Relaxed crystal structures

Cu3Be2O5 (C2), relaxed in r2SCAN+U:
{"group": "I2", "cell": {"a": 6.926, "b": 3.76, "c": 7.043, "beta": 94.76}, "sites": [["Cu", "2a", 0, 0, 0], ["Cu", "4c", 0.3994, 0.0324, 0.2049], ["Be", "4c", 0.8037, 0.0875, 0.3912], ["O", "4c", 0.2094, 0.3909, 0.0691], ["O", "4c", 0.6314, 0.3477, 0.2868], ["O", "2b", 0, 0.2998, 0.5]]}
